Relaxed surfaces of TcAs2 (Pnnm)

Miller indices refer to the conventional cell with roughly a = 5.5 Å, b = 6.3 Å, c = 3.0 Å. A slab's termination, or an adsorbate's site, needn't be the most stable one. Unless it was free, the lattice is the bulk crystal's, which may come from another functional.

A (110) slab (8 As and 4 Tc atoms), relaxed in RPBE:
12
Lattice="2.9755 0 0 0 8.5595 0 0 0 22.5684" pbc="T T F"
As 0 6.392 7.827
As 1.488 1.807 8.562
Tc 1.488 7.957 9.149
Tc 0 3.721 9.183
As 1.488 5.548 10.04
As 0 0.017 11.102
As 0 2.661 11.466
As 1.488 5.689 12.529
Tc 1.488 3.28 13.42
Tc 0 7.516 13.385
As 1.488 0.871 14.006
As 0 4.845 14.741

A (110) slab with H added as an adsorbate (16 As, 1 H and 8 Tc atoms), relaxed in RPBE with the first 14 atoms held:
25
Lattice="5.9511 0 0 0 8.5595 0 0 0 22.5684" pbc="T T F"
As 0 6.392 6.577
As 2.976 6.392 6.577
As 1.488 1.807 7.312
As 4.463 1.807 7.312
Tc 0 3.721 7.933
Tc 2.976 3.721 7.933
Tc 1.488 7.957 7.899
Tc 4.463 7.957 7.899
As 1.488 5.548 8.79
As 4.463 5.548 8.79
As 0 0.017 9.852
As 2.976 0.017 9.852
As 0 2.661 10.216
As 2.976 2.661 10.216
As 1.482 5.68 11.274
As 4.469 5.68 11.274
Tc 2.976 7.491 12.127
Tc 1.479 3.281 12.195
Tc 4.472 3.281 12.195
Tc 0 7.518 12.155
As 1.526 0.844 12.773
As 4.425 0.844 12.773
H 0 2.678 13.075
As 2.976 4.852 13.52
As 0 5.017 13.509

A (110) slab with H added as an adsorbate (16 As, 1 H and 8 Tc atoms), relaxed in RPBE with the first 14 atoms held:
25
Lattice="5.9511 0 0 0 8.5595 0 0 0 22.5684" pbc="T T F"
As 0 6.392 6.577
As 2.976 6.392 6.577
As 1.488 1.807 7.312
As 4.463 1.807 7.312
Tc 0 3.721 7.933
Tc 2.976 3.721 7.933
Tc 1.488 7.957 7.899
Tc 4.463 7.957 7.899
As 1.488 5.548 8.79
As 4.463 5.548 8.79
As 0 0.017 9.852
As 2.976 0.017 9.852
As 0 2.661 10.216
As 2.976 2.661 10.216
As 1.433 5.653 11.348
As 4.518 5.653 11.348
Tc 2.977 7.494 12.121
Tc 0.001 7.597 12.06
Tc 1.492 3.235 12.174
Tc 4.458 3.235 12.174
As 1.512 0.854 12.722
As 4.44 0.854 12.722
As 2.975 4.794 13.497
As 0 4.086 14.152
H 0 2.825 15.058

A (110) slab with OH added as an adsorbate (16 As, 1 H, 1 O and 8 Tc atoms), relaxed in RPBE with the first 14 atoms held:
26
Lattice="5.9511 0 0 0 8.5595 0 0 0 22.5684" pbc="T T F"
As 0 6.392 6.577
As 2.976 6.392 6.577
As 1.488 1.807 7.312
As 4.463 1.807 7.312
Tc 0 3.721 7.933
Tc 2.976 3.721 7.933
Tc 1.488 7.957 7.899
Tc 4.463 7.957 7.899
As 1.488 5.548 8.79
As 4.463 5.548 8.79
As 0 0.017 9.852
As 2.976 0.017 9.852
As 0 2.661 10.216
As 2.976 2.661 10.216
As 1.435 5.663 11.337
As 4.517 5.663 11.337
Tc 2.976 7.493 12.125
Tc 0 7.6 12.066
Tc 1.492 3.25 12.177
Tc 4.458 3.25 12.177
As 1.513 0.859 12.729
As 4.439 0.859 12.728
As 2.976 4.823 13.484
As 0 4.225 14.045
O 0 2.931 15.394
H 0 3.415 16.239

A (110) slab with OH added as an adsorbate (16 As, 1 H, 1 O and 8 Tc atoms), relaxed in RPBE with the first 14 atoms held:
26
Lattice="5.9511 0 0 0 8.5595 0 0 0 22.5684" pbc="T T F"
As 0 6.392 6.577
As 2.976 6.392 6.577
As 1.488 1.807 7.312
As 4.463 1.807 7.312
Tc 0 3.721 7.933
Tc 2.976 3.721 7.933
Tc 1.488 7.957 7.899
Tc 4.463 7.957 7.899
As 1.488 5.548 8.79
As 4.463 5.548 8.79
As 0 0.017 9.852
As 2.976 0.017 9.852
As 0 2.661 10.216
As 2.976 2.661 10.216
As 1.488 5.71 11.267
As 4.463 5.694 11.294
Tc 2.983 7.525 12.112
Tc 5.944 7.525 12.112
Tc 1.488 3.321 12.158
Tc 4.463 3.284 12.176
As 4.463 0.86 12.738
As 1.488 0.867 12.974
As 0.009 4.813 13.507
As 2.967 4.813 13.507
O 1.488 0.912 14.827
H 1.488 8.551 15.147

A (110) slab (16 As and 8 Tc atoms), relaxed in RPBE with the first 14 atoms held:
24
Lattice="5.9511 0 0 0 8.5595 0 0 0 22.5684" pbc="T T F"
As 0 6.392 6.577
As 2.976 6.392 6.577
As 1.488 1.807 7.312
As 4.463 1.807 7.312
Tc 0 3.721 7.933
Tc 2.976 3.721 7.933
Tc 1.488 7.957 7.899
Tc 4.463 7.957 7.899
As 1.488 5.548 8.79
As 4.463 5.548 8.79
As 0 0.017 9.852
As 2.976 0.017 9.852
As 0 2.661 10.216
As 2.976 2.661 10.216
As 1.442 5.652 11.349
As 4.509 5.651 11.35
Tc 2.976 7.482 12.122
Tc 0 7.603 12.051
Tc 1.493 3.25 12.213
Tc 4.457 3.25 12.213
As 1.523 0.83 12.718
As 4.429 0.83 12.718
As 2.976 4.82 13.54
As 0 3.583 14.095
